Relaxed crystal structures

Hf12ZrN7 (R-3), relaxed in r2SCAN:
{"group": "R-3", "cell": {"a": 11.523, "c": 7.895}, "sites": [["Hf", "18f", 0.0265, 0.4379, 0.6624], ["Hf", "18f", 0.0532, 0.8782, 0.3307], ["Zr", "3a", 0, 0, 0], ["N", "3b", 0, 0, 0.5], ["N", "18f", 0.0522, 0.872, 0.8316]]}

Hf12ZrN7 (R-3), relaxed in PBEsol:
{"group": "R-3", "cell": {"a": 11.445, "c": 7.847}, "sites": [["Hf", "18f", 0.027, 0.4383, 0.6622], ["Hf", "18f", 0.053, 0.8782, 0.3308], ["Zr", "3a", 0, 0, 0], ["N", "3b", 0, 0, 0.5], ["N", "18f", 0.0521, 0.8716, 0.8311]]}
